Relaxed structures: amorphous As42Ge13Te25Se20

A learned potential made each cell by melting and quenching, and DFT then relaxed it at 0 K.

A cell of the glass, with its volume free (42 As, 13 Ge, 20 Se and 25 Te atoms), relaxed in r2SCAN+rVV10:
100
Lattice="14.4241 0 0 0 14.4241 0 0 0 14.4241" pbc="T T T"
Te 4.977 1.839 0.019
Ge 13.108 5.408 0.143
Se 6.098 7.916 0.094
Se 7.685 11.548 0.062
Te 0.36 12.604 0.086
As 2.627 0.36 0.494
Te 12.219 0.25 0.619
Ge 3.818 4.052 0.619
Ge 10.355 2.142 0.703
Se 3.983 11.106 0.852
Se 2.156 7.543 1.187
Ge 9.122 10.1 1.297
Se 1.708 3.733 1.745
Ge 4.456 7.412 1.736
Se 5.256 5.189 2.13
Se 10.733 11.552 2.248
As 8.046 0.153 2.471
As 13.463 6.304 2.475
Se 9.108 2.299 2.742
Se 9.479 6.716 2.785
As 11.62 7.89 2.881
As 7.965 8.583 2.912
Se 3.213 14.166 2.891
Te 0.327 10.598 3.128
Te 13.5 0.221 3.243
As 4.78 1.491 3.255
Ge 1.981 8.572 3.352
Te 12.749 4.04 3.543
Se 4.384 8.771 3.687
Ge 9.582 13.04 3.733
Te 5.904 12.319 4.331
As 6.642 0.388 4.508
As 1.206 6.974 5.089
Te 11.527 14.096 5.123
As 1.303 2.161 5.169
Te 8.929 9.494 5.188
As 3.423 4.674 5.342
Te 7.327 4.837 5.315
As 11.648 7.627 5.334
As 3.757 2.196 5.444
As 11.324 5.142 5.519
As 8.225 11.97 5.547
As 14.204 10.852 5.677
Te 2.364 11.306 6.01
Ge 13.896 8.391 6.084
As 6.293 7.068 6.197
Se 0.704 0.222 6.384
Se 9.507 2.475 6.693
As 1.391 4.169 6.698
Se 2.83 7.787 6.825
As 4.385 5.877 7.25
Se 4.45 1.078 7.317
As 8.008 4.045 7.722
Te 5.769 10.126 7.65
Te 12.545 4.954 7.843
As 9.4 6.087 8.157
Te 10.274 9.966 8.257
As 13.064 2.334 8.448
As 1.85 0.111 8.523
As 13.696 7.957 8.507
As 2.466 12.058 8.523
As 4.932 12.5 8.48
As 7.151 7.019 8.569
As 7.942 13.863 8.61
Se 10.364 13.937 8.627
Ge 10.64 1.882 8.709
Te 2.441 3.249 8.957
As 1.535 7.124 8.96
As 7.808 9.336 9.151
As 14.224 10.298 9.225
Te 13.897 13.958 9.71
Te 6.662 1.475 9.8
As 1.983 9.443 10
As 0.733 4.708 10.354
As 11.235 8.779 10.443
Se 8.084 12.302 10.443
Te 9.659 5.485 10.716
As 13.206 3.224 10.762
Ge 5.726 12.023 10.787
As 10.237 2.897 10.961
As 12.766 10.61 11.225
Se 5.33 9.857 11.685
As 14.08 1.081 11.805
As 7.927 2.59 11.758
Te 2.309 1.414 11.882
Te 9.072 9.046 11.945
As 1.606 12.075 12.254
Te 10.953 14.032 12.31
Te 13.48 6.88 12.39
Ge 1.641 3.916 12.491
As 1.848 9.56 12.462
Se 5.41 13.613 12.5
Se 3.466 5.311 13.057
As 13.89 9.401 13.114
Te 8.697 0.66 13.478
Ge 3.481 12.809 13.677
Ge 5.761 10.221 14.02
Te 10.613 4.6 14.184
Te 10.695 8.684 14.188
As 0.117 3.351 14.406

A cell of the glass, with its volume free (42 As, 13 Ge, 20 Se and 25 Te atoms), relaxed in r2SCAN+rVV10:
100
Lattice="14.4002 0 0 0 14.4002 0 0 0 14.4002" pbc="T T T"
As 13.367 0.44 0.022
Se 7.229 1.032 0.322
Se 8.813 3.928 0.324
As 6.897 11.602 0.47
As 13.125 12.442 0.556
Ge 6.082 7.267 0.715
As 9.32 11.553 0.913
Se 0.945 9.943 1.023
Se 4.657 9.161 1.25
Te 12.135 7.559 1.291
Se 8.289 8.008 1.308
Ge 2.51 8.178 1.272
As 2.445 3.84 1.399
Ge 10.865 3.799 1.607
As 0.557 5.413 1.746
Te 3.726 12.435 2.174
Se 5.728 5.622 2.332
Te 11.122 1.377 2.569
As 4.357 1.383 2.833
Ge 1.498 11.323 2.882
As 1.94 1.986 2.961
Te 13.971 13.058 2.963
As 11.328 5.789 3.052
Se 2.03 6.82 3.149
Te 10.621 10.277 3.701
As 8.206 13.348 3.745
Te 13.595 4.633 3.823
Ge 8.987 1.283 4.126
Ge 5.997 7.468 4.058
Te 8.266 3.885 4.163
As 4.299 13.835 4.337
As 4.754 3.261 4.414
As 14.048 9.052 4.808
Se 1.747 10.171 4.949
As 10.365 12.673 4.859
As 2.355 3.371 5.024
Se 8.329 6.759 5.017
Se 6.771 10.453 5.443
Se 2.137 13.802 5.435
Te 13.62 1.449 5.518
As 10.697 8.817 5.82
As 7.009 12.827 5.905
Se 6.044 2.15 6.122
Te 4.791 6.375 6.316
Ge 9.379 3.732 6.525
Te 0.309 7.032 6.491
As 1.776 1.537 6.598
Te 9.77 1.193 6.669
Se 11.476 4.865 6.677
Ge 8.72 9.995 6.801
As 12.663 10.038 6.782
Ge 7.233 6.504 7.117
As 9.234 12.369 7.106
Te 13.314 13.777 7.444
Ge 12.938 3.14 7.492
As 4.432 1.277 7.644
Se 7.999 4.55 8.29
Te 0.532 4.426 8.408
As 13.435 8.307 8.378
As 2.868 8.817 8.385
Te 3.523 12.335 8.547
As 5.695 13.809 8.726
Te 7.972 8.418 8.776
As 11.999 1.357 8.951
Te 11.469 11.574 9.089
As 4.755 2.752 9.615
Te 0.804 9.891 9.552
As 4.591 10.194 9.564
Te 3.182 6.654 9.846
Se 8.949 0.208 10.32
As 2.449 2.266 10.415
As 11.257 7.646 10.431
Te 10.948 3.586 10.6
As 5.492 0.743 10.876
As 13.206 2.211 10.971
Se 7.727 11.14 10.964
As 8.692 2.367 11.4
Te 11.758 10.104 11.388
Te 14.326 13.136 11.401
As 3.196 0.186 11.59
Se 13.236 6.819 11.622
Te 3.691 10.331 12.068
Ge 8.38 13.113 12.077
As 12.311 0.237 12.158
As 2.8 3.962 12.194
Ge 3.61 7.732 12.172
Te 9.567 6.591 12.271
Te 5.87 6.514 12.615
As 7.087 9.934 12.98
Se 4.853 3.16 13.194
Ge 11.866 6.174 13.463
Se 10.268 12.795 13.49
As 6.415 13.544 13.457
Se 1.948 6.923 13.717
As 3.628 1.148 13.842
As 9.353 1.767 13.784
As 1.566 2.558 13.855
As 0.81 13.271 13.901
As 9.347 9.369 13.989
Te 12.729 3.817 14.156

A cell of the glass, with its volume free (42 As, 13 Ge, 20 Se and 25 Te atoms), relaxed in r2SCAN+rVV10:
100
Lattice="14.383 0 0 0 14.383 0 0 0 14.383" pbc="T T T"
Te 12.837 7.408 0.053
As 6.002 3.639 0.163
As 2.066 9.622 0.324
As 3.558 4.305 0.356
As 10.428 3.541 0.707
Te 5.997 7.502 0.774
Te 6.753 13.636 0.811
Ge 9.187 0.203 1.24
As 3.177 1.519 1.157
As 11.592 9.378 1.258
Te 11.349 13.145 1.427
Se 0.52 10.921 1.72
Ge 4.313 6.012 1.944
Te 8.44 10.54 1.916
Te 5.761 1.586 2.007
Te 0.485 3.298 1.975
Se 2.106 13.964 2.11
As 9.671 8.275 2.487
As 11.82 1.843 2.884
Te 13.423 9.403 3.147
Te 2.398 7.299 3.154
Ge 0.862 1.187 3.448
As 4.71 10.788 3.441
Te 9.382 1.186 3.638
Se 4.974 4.616 3.831
Se 10.503 5.46 3.776
As 14.19 4.88 3.99
Ge 7.096 10.749 4.113
Se 13.18 0.368 4.329
As 4.8 13.173 4.273
Ge 12.05 3.76 4.455
As 10.352 9.038 4.774
Ge 3.096 5.569 5.024
Se 7.115 12.99 5.002
Te 7.037 7.102 5.14
As 1.634 10.006 5.245
Se 1.469 12.435 5.339
Te 2.431 1.849 5.399
As 4.059 10.09 5.745
As 10.575 6.739 5.833
As 1.25 4.13 5.874
As 8.136 9.345 5.893
Te 13.257 6.919 6.339
As 10.708 1.143 6.351
As 3.663 12.48 6.413
Se 11.774 3.279 6.788
Se 3.566 6.613 7.133
As 9.931 12.353 7.231
As 8.52 3.799 7.282
As 8.457 1.351 7.414
Se 6.099 3.918 7.441
Ge 5.923 6.306 7.41
As 13.517 11.183 7.407
Te 1.134 9.554 7.823
Te 11.143 10.111 8.166
As 11.468 14.098 8.229
As 6.253 13.198 8.33
Se 5.923 10.788 8.602
As 13.017 5.718 8.719
Te 14.298 2.346 9.122
Se 3.823 1.381 9.19
Se 9.041 6.73 9.213
As 1 4.778 9.339
As 8.509 12.759 9.271
As 6.655 7.524 9.49
As 9.535 0.626 9.568
As 8.596 4.428 9.692
Te 13.656 12.077 9.858
Se 3.853 8.323 10.045
As 1.772 12.843 9.958
Te 13.032 7.964 10.066
Ge 1.731 0.9 10.274
Se 10.803 3.688 10.355
As 4.382 10.607 10.448
As 5.086 14.074 10.408
As 4.594 4.307 10.867
As 9.884 11.054 11.158
Se 6.839 1.118 11.287
As 6.342 6.059 11.532
Te 0.806 5.466 11.915
Te 12.586 0.375 11.997
Te 8.277 9.117 12.015
As 11.464 7.478 12.161
Ge 11.054 5.074 12.276
Te 0.923 9.76 12.33
Ge 1.481 12.309 12.377
Ge 5.245 2.503 12.465
Se 9.022 12.938 12.481
Ge 3.357 5.521 12.592
As 4.683 7.642 12.597
Te 6.082 10.711 12.586
Se 11.868 10.717 12.604
As 1.551 1.642 12.654
As 3.722 0.657 13.269
Ge 11.268 12.907 13.256
As 0.19 14.154 13.546
Se 12.437 3.835 13.781
Te 8.987 5.395 13.822
Se 9.255 1.81 13.868
Te 3.411 11.843 14.178

A cell of the glass, with its volume free (42 As, 13 Ge, 20 Se and 25 Te atoms), relaxed in r2SCAN+rVV10:
100
Lattice="14.3957 0 0 0 14.3957 0 0 0 14.3957" pbc="T T T"
As 6.646 2.96 0.053
Te 10.232 13.573 0.104
Te 9.776 4.967 0.408
As 7.765 6.693 0.375
Ge 14.352 2.662 0.519
Te 0.099 5.254 0.683
As 6.595 13.334 0.682
As 5.328 11.213 0.754
Te 0.04 9.697 0.965
Ge 12.369 11.071 1.727
Se 1.822 12.525 1.69
Te 7.352 10.149 2.019
Ge 4.433 5.867 2.225
Se 10.738 8.007 2.344
As 3.311 3.635 2.402
Se 4.864 0.101 2.459
Te 12.796 13.552 2.462
Se 6.855 6.144 2.555
Ge 3.994 12.207 2.577
Te 2.917 8.037 2.654
As 14.261 2.522 2.979
As 1.168 4.667 3.043
As 11.298 9.979 3.63
Ge 6.029 8.558 3.736
As 0.686 13.114 3.738
Se 7.495 1.796 3.842
Se 1.421 1.003 4.039
Se 11.324 1.863 4.113
Se 9.474 4.836 4.344
As 13.348 8.779 4.389
Ge 10.061 7.14 4.496
As 5.921 0.196 4.644
Se 3.717 3.404 4.734
Se 9.588 13.135 4.808
Ge 4.549 5.721 4.904
Te 4.334 11.147 4.857
As 7.231 12.406 4.87
Ge 9.342 1.058 5.128
As 11.601 4.027 5.103
Te 2.693 7.573 5.402
Te 8.245 8.743 5.414
As 12.084 7.273 5.911
Te 13.821 10.211 6.565
Se 6.005 5.123 6.7
As 11.378 9.309 7.142
Se 8.999 2 7.305
Te 12.876 14.224 7.292
Te 0.347 3.461 7.376
Te 2.509 11.699 7.419
Te 6.747 12.847 7.468
As 0.87 0.804 7.565
Te 11.216 3.209 7.616
As 6.182 9.403 7.635
Te 4.149 1.809 7.709
As 8.979 11.54 7.937
Ge 6.478 6.948 8.131
As 2.856 4.012 8.282
Se 8.827 6.344 8.357
Te 0.189 6.324 8.504
As 3.045 8.109 8.892
As 4.137 10.276 8.964
As 12.069 6.259 9.156
As 11.728 8.709 9.516
As 7.714 10.051 9.511
Se 9.754 13.208 9.496
As 12.162 13.135 9.66
Ge 9.344 8.184 9.764
As 0.805 8.781 9.756
As 1.333 0.263 9.941
As 3.825 0.379 9.897
Te 1.001 11.458 9.869
Se 5.871 6.159 10.297
Se 11.917 0.839 10.834
As 2.652 3.892 10.772
Te 8.528 3.685 10.886
As 0.689 2.388 11.038
As 4.603 2.451 11.098
As 3.995 7.423 11.055
As 5.473 11.423 11.216
As 7.1 0.266 11.552
Te 12.504 5.321 11.571
Se 9.174 7.676 12.108
Ge 9.988 5.414 12.241
Te 1.197 7.968 12.339
As 12.244 11.029 12.348
As 4.967 9.205 12.478
Te 3.519 12.803 12.466
Te 7.722 12.257 12.608
As 8.393 1.967 12.917
Se 13.856 12.718 13.019
Ge 12.229 0.087 13.076
Ge 5.34 0.079 13.288
Te 1.355 1.168 13.283
As 13.156 8.832 13.288
As 6.347 5.17 13.377
As 2.745 9.776 13.412
As 4.41 2.289 13.632
Se 12.137 2.251 14.149
Se 4.249 5.947 14.174
As 10.69 11.004 14.31

A cell of the glass, with its volume free (42 As, 13 Ge, 20 Se and 25 Te atoms), relaxed in r2SCAN+rVV10:
100
Lattice="14.3643 0 0 0 14.3643 0 0 0 14.3643" pbc="T T T"
Se 11.119 11.906 0
Ge 1.67 6.377 0.172
Se 7.47 3.695 0.406
As 0.756 10.559 0.393
Te 5.425 10.889 0.417
As 12.865 4.914 0.636
As 11.102 9.489 0.583
Se 5.44 6.516 1.11
Te 10.683 6.149 1.487
Te 1.572 12.789 1.52
As 3.571 2.039 1.674
As 3.491 10.296 2.12
Ge 6.472 4.741 2.345
As 13.81 9.369 2.262
As 4.588 14.193 2.32
Se 1.97 6.753 2.533
Te 9.233 9.415 2.452
As 7.973 12.643 2.507
As 6.976 0.568 2.556
Ge 4.13 7.895 2.566
Te 10.155 14.161 2.553
Te 1.213 1.566 2.828
As 12.762 11.557 2.934
Te 4.708 3.315 3.646
As 0.264 3.89 3.721
As 12.343 2.887 3.924
As 0.582 12.261 3.903
Te 12.566 7.039 4.03
As 1.199 9.848 4.02
As 4.816 11.259 4.069
Te 8.12 5.269 4.304
Ge 10.887 8.92 4.463
As 12.841 0.555 4.553
Se 5.334 7.795 4.633
As 10.541 14.107 5.092
As 11.971 11.026 5.178
Te 3.406 13.198 5.241
Te 8.039 11.997 5.258
As 7.003 0.018 5.391
As 4.095 9.57 5.732
As 8.892 1.559 5.884
As 1.146 3.716 6.033
Se 11.732 3.766 6.04
As 6.923 3.789 6.124
Se 9.168 8.492 6.123
Te 14.124 9.92 6.22
Te 0.879 6.318 6.374
Te 13.654 0.581 7.048
Se 4.163 1.54 6.988
Te 4.507 5.318 7.003
As 5.978 10.099 7.3
As 13.58 3.165 7.481
As 2.482 11.981 7.478
Ge 5.825 14.224 7.543
Te 8.586 4.938 7.846
Te 12.052 6.834 7.963
As 9.472 0.798 8.158
Ge 10.336 8.788 8.189
Ge 4.811 12.055 8.272
Se 10.819 11.125 8.479
Ge 3.92 3.282 8.644
As 6.205 6.578 8.643
As 1.679 6.253 8.91
As 4.825 8.718 9.036
As 10.048 3.05 9.063
Te 2.227 8.925 9.184
Se 7.431 0.163 9.293
Te 2.05 13.908 9.307
Se 1.744 3.352 9.422
Se 8.707 8.062 9.794
As 5.908 3.215 10.106
As 7.834 10.279 10.102
Te 13.687 6.682 10.165
Se 10.989 13.918 10.717
As 5.121 12.076 10.765
As 6.059 5.557 10.916
Ge 11.049 11.515 10.856
Se 9.013 2.817 11.202
As 5.664 9.684 11.153
Se 13.166 2.708 11.428
Te 2.567 12.162 11.358
As 3.664 5.659 11.538
Se 13.099 10.485 11.456
As 9.984 4.913 11.868
Te 4.588 1.985 12.026
As 9.065 10.889 12.192
Ge 12.277 0.701 12.363
As 10.03 8.695 12.798
Ge 11.777 3.741 13.091
Te 3.271 7.837 13.073
Se 14.172 13.9 13.096
As 4.126 4.144 13.475
Ge 13.332 11.698 13.506
Te 7.72 7.835 13.64
Se 1.718 4.097 13.828
Se 13.773 6.873 13.93
Ge 8.886 5.492 14.013
Se 11.013 1.705 14.125
As 4.971 13.461 14.341
Te 7.503 14.266 14.332

A cell of the glass, with its volume free (42 As, 13 Ge, 20 Se and 25 Te atoms), relaxed in r2SCAN+rVV10:
100
Lattice="14.4323 0 0 0 14.4323 0 0 0 14.4323" pbc="T T T"
Ge 7.597 4.816 0.035
As 6.48 2.666 0.1
Te 3.059 7.266 0.098
Te 7.045 8.934 0.097
Se 11.68 1.297 0.276
Se 1.026 2.392 0.4
As 11.573 12.367 0.359
As 8.685 11.038 0.464
Ge 14.099 9.337 0.699
Se 3.869 11.185 0.944
As 13.274 14.045 1.008
As 12.835 5.081 1.295
Ge 6.003 14.16 1.722
Te 4.61 3.574 1.75
As 10.465 4.486 1.827
As 1.081 7.583 1.811
As 7.687 1.572 1.988
As 7.355 6.312 2.007
As 9.748 6.865 1.962
Te 12.008 10.329 1.962
Ge 5.652 10.034 2.104
As 7.264 12.059 2.247
As 2.1 13.75 2.37
As 1.297 2.791 2.8
As 2.157 9.314 3.161
As 4.187 0.149 3.403
As 12.927 0.262 3.438
Te 13.42 3.838 3.511
As 6.209 2.694 3.678
Te 4.399 8.02 3.672
Te 9.418 12.486 3.682
As 3.424 12.296 3.893
As 0.861 0.671 4.045
As 7.017 4.953 4.155
Te 2.836 5.536 4.349
Ge 9.721 7.058 4.409
Te 12.764 12.389 4.717
Se 0.658 8.923 4.97
Se 8.092 8.575 5.191
Te 9.371 4.613 5.269
Se 11.618 8.182 5.283
Se 6.363 11.782 5.715
As 7.965 13.589 5.675
Ge 1.106 6.706 5.825
Se 10.489 1.418 6.205
As 10.059 9.853 6.152
Te 2.446 12.617 6.328
As 13.386 5.562 6.399
As 4.589 6.807 7.105
Se 5.542 0.793 7.243
Te 13.898 3.065 7.206
Ge 4.841 12.943 7.198
As 13.18 13.199 7.229
Te 12.983 10.575 7.52
Se 5.579 8.942 7.611
Se 8.964 12.692 7.709
Ge 10.934 14.044 7.727
Te 2.203 7.268 8.155
As 10.36 2.716 8.262
As 10.586 6.514 8.545
Ge 10.008 8.913 8.478
Te 1.692 2.698 8.744
As 7.42 5.122 8.651
Te 13.199 6.772 8.742
As 7.958 2.637 9.035
As 3.734 9.8 8.985
Te 4.91 5.256 9.202
As 6.446 0.376 9.484
Se 11.126 0.948 9.701
Te 5.079 12.263 9.677
As 11.862 9.916 9.838
Te 7.838 9.249 9.871
Te 1.049 10.893 10.356
Se 10.616 11.835 10.642
Te 4.707 1.957 10.728
As 1.4 13.466 10.91
Ge 8.143 5.222 11
Se 4.125 8.577 10.992
Te 10.427 6.452 11.155
Se 8.703 2.898 11.298
As 1.25 2.74 11.406
As 0.595 7.706 11.627
Te 13.315 3.849 11.756
As 9.35 10.161 11.842
Se 13.712 14.003 11.902
Se 2.736 4.605 11.954
As 2.218 9.502 12.344
Te 7.924 14.164 12.502
Se 6.517 5.899 12.607
Ge 13.143 11.664 12.725
As 7.501 11.536 12.82
As 3.84 1.168 13.059
Te 12.917 8.21 13.095
As 4.378 11.917 13.098
As 1.189 5.892 13.236
As 2.435 13.521 13.161
Ge 5.587 14.017 13.702
Se 9.904 4.475 13.911
Ge 13.236 3.061 14.3
Se 0.696 11.298 14.315
